Relaxed structures: Pm-3m RuAl(110) on Pnma MoO3(100)

6 cells of RuAl(110) on 5 of MoO3(100), with [1-10] along [02-1]; the film is strained by +0.3% and −4.8% in the plane and +1.9% along its normal. The learned potential PET-MAD placed the film on the substrate, for up to three pairs of terminations. DFT then relaxed up to 6 Å on each side of the interface, with the rest of the substrate held and the rest of the film rigid, and the same atoms of each slab alone.

The strained slab of Pm-3m RuAl(110) alone (36 Al and 36 Ru atoms), relaxed in r2SCAN+rVV10:
72
Lattice="-7.3737 3.9015 0 -3.6869 -7.8029 0 0 0 24" pbc="T T F"
Al -4.16 -4.762 6.634
Al -7.847 -2.811 6.635
Al -2.931 -2.16 6.635
Al -6.617 -0.21 6.635
Al -1.702 0.44 6.635
Al -5.389 2.391 6.635
Ru -6.618 -5.087 6.688
Ru -10.304 -3.136 6.687
Ru -5.389 -2.486 6.687
Ru -9.075 -0.535 6.688
Ru -4.16 0.115 6.687
Ru -7.847 2.066 6.688
Ru -4.775 -6.062 8.787
Ru -8.461 -4.111 8.787
Al -6.004 -3.786 8.819
Ru -3.546 -3.461 8.787
Al -9.69 -1.835 8.818
Ru -7.233 -1.51 8.787
Al -4.775 -1.185 8.818
Ru -2.317 -0.86 8.787
Al -8.462 0.766 8.819
Ru -6.004 1.091 8.787
Al -3.546 1.416 8.819
Al -7.233 3.367 8.818
Ru -6.618 -5.087 10.937
Al -4.16 -4.761 10.918
Ru -10.305 -3.136 10.937
Al -7.847 -2.811 10.918
Ru -5.39 -2.486 10.937
Al -2.932 -2.16 10.918
Ru -9.076 -0.535 10.937
Al -6.618 -0.21 10.918
Ru -4.16 0.115 10.937
Al -1.703 0.441 10.918
Ru -7.847 2.066 10.937
Al -5.389 2.391 10.918
Ru -4.775 -6.062 13.075
Ru -8.462 -4.111 13.075
Al -6.005 -3.786 13.061
Ru -3.546 -3.461 13.075
Al -9.692 -1.836 13.061
Ru -7.233 -1.51 13.075
Al -4.776 -1.185 13.061
Ru -2.317 -0.86 13.075
Al -8.463 0.765 13.061
Ru -6.004 1.091 13.075
Al -3.547 1.416 13.061
Al -7.234 3.366 13.061
Ru -6.618 -5.086 15.188
Al -4.16 -4.762 15.204
Ru -10.305 -3.135 15.188
Al -7.847 -2.811 15.204
Ru -5.389 -2.485 15.188
Al -2.931 -2.161 15.204
Ru -9.076 -0.534 15.188
Al -6.618 -0.21 15.204
Ru -4.16 0.116 15.188
Al -1.702 0.44 15.204
Ru -7.847 2.067 15.188
Al -5.389 2.391 15.204
Ru -4.773 -6.059 17.323
Ru -8.46 -4.109 17.323
Al -6.003 -3.784 17.312
Ru -3.544 -3.458 17.323
Al -9.69 -1.833 17.312
Ru -7.231 -1.508 17.323
Al -4.774 -1.183 17.312
Ru -2.315 -0.858 17.323
Al -8.461 0.768 17.312
Ru -6.002 1.093 17.323
Al -3.545 1.418 17.312
Al -7.232 3.369 17.312
